Relaxed structures from a DFT study of gaseous TiCl3(NC4H8); name: trichloro(pyrrolidino)titanium

They can include metastable forms and fragments. An ion may have rearranged or come apart. Learned potentials proposed many of the starting structures.

The neutral form of TiCl3(NC4H8) (4 C, 3 Cl, 8 H, 1 N and 1 Ti atoms, singlet), relaxed in ωB97X-D3(BJ):
17
pbc="F F F"
Ti 0.228 1.681 -1.707
Cl -0.983 0.772 -3.312
Cl 2.34 1.759 -2.312
Cl -0.596 3.585 -1.013
C -0.4 -0.703 1.647
C -0.038 -1.664 0.513
C 0.789 -0.777 -0.418
N 0.139 0.545 -0.307
C -0.693 0.611 0.912
H -1.254 -1.039 2.252
H 0.462 -0.574 2.322
H -0.948 -2.007 -0.007
H 0.519 -2.551 0.849
H 1.837 -0.7 -0.08
H 0.797 -1.124 -1.463
H -1.756 0.68 0.626
H -0.444 1.507 1.498

The cation of TiCl3(NC4H8) (4 C, 3 Cl, 8 H, 1 N and 1 Ti atoms, charge +1, doublet), relaxed in ωB97X-D3(BJ):
17
pbc="F F F"
Ti -0.042 2.309 -1.172
Cl -1.002 1.896 -3.026
Cl 2.019 2.801 -1.367
Cl -1.143 3.619 0.095
C -0.108 -1.189 1.428
C 0.137 -1.832 0.059
C 0.643 -0.653 -0.776
N -0.011 0.52 -0.222
C -0.621 0.205 1.059
H -0.827 -1.74 2.048
H 0.832 -1.102 1.996
H -0.801 -2.219 -0.371
H 0.861 -2.657 0.086
H 1.733 -0.484 -0.637
H 0.472 -0.706 -1.864
H -1.719 0.216 0.883
H -0.422 1.015 1.78

The anion of TiCl3(NC4H8) (4 C, 3 Cl, 8 H, 1 N and 1 Ti atoms, charge -1, doublet), relaxed in ωB97X-D3(BJ):
17
pbc="F F F"
Ti -0.059 1.557 -1.716
Cl -1.873 0.257 -2.374
Cl 1.642 1.536 -3.293
Cl -0.657 3.745 -1.225
C -0.849 -0.746 1.24
C 0.127 -1.624 0.417
C 1.172 -0.623 -0.125
N 0.491 0.66 -0.135
C -0.289 0.687 1.091
H -1.861 -0.798 0.81
H -0.915 -1.057 2.296
H -0.404 -2.098 -0.422
H 0.591 -2.424 1.018
H 2.055 -0.587 0.55
H 1.541 -0.88 -1.131
H -1.075 1.457 1.04
H 0.36 0.938 1.958

The neutral form of TiCl2(NC4H8) (4 C, 2 Cl, 8 H, 1 N and 1 Ti atoms, doublet), relaxed in ωB97X-D3(BJ):
16
pbc="F F F"
Ti -2.346 0.407 0.895
Cl -2.722 2.433 1.751
Cl -3.622 -1.4 1.187
C 1.565 0.449 0.027
C 1.233 -1.051 -0.169
C -0.246 -1.071 -0.599
N -0.79 0.187 -0.081
C 0.256 1.186 -0.315
H 1.852 0.65 1.07
H 2.395 0.788 -0.612
H 1.876 -1.533 -0.92
H 1.363 -1.603 0.774
H -0.331 -1.077 -1.701
H -0.808 -1.935 -0.215
H 0.241 1.483 -1.38
H 0.084 2.089 0.288

The cation of TiCl2(NC4H8) (4 C, 2 Cl, 8 H, 1 N and 1 Ti atoms, charge +1, singlet), relaxed in ωB97X-D3(BJ):
16
pbc="F F F"
Ti -2.271 1.139 0.407
Cl -2.02 3.085 1.27
Cl -3.805 -0.238 0.99
C 1.549 0.034 -0.609
C 1.012 -1.287 -0.057
C -0.503 -1.117 -0.173
N -0.724 0.349 0.043
C 0.591 1.066 -0.014
H 2.589 0.239 -0.321
H 1.492 0.05 -1.709
H 1.363 -2.168 -0.611
H 1.301 -1.413 0.999
H -0.858 -1.366 -1.187
H -1.087 -1.698 0.553
H 0.497 1.992 -0.598
H 0.873 1.333 1.017

The anion of TiCl2(NC4H8) (4 C, 2 Cl, 8 H, 1 N and 1 Ti atoms, charge -1, triplet), relaxed in ωB97X-D3(BJ):
16
pbc="F F F"
Ti -2.332 0.538 1.061
Cl -4.129 1.874 0.304
Cl -2.099 -0.701 3.059
C 1.608 0.124 0.166
C 1.017 -1.174 -0.439
C -0.382 -0.738 -0.938
N -0.743 0.393 -0.11
C 0.479 1.165 -0.033
H 1.816 -0.008 1.239
H 2.552 0.429 -0.321
H 1.643 -1.592 -1.247
H 0.913 -1.949 0.337
H -0.313 -0.452 -2.015
H -1.131 -1.546 -0.867
H 0.666 1.729 -0.977
H 0.435 1.909 0.782
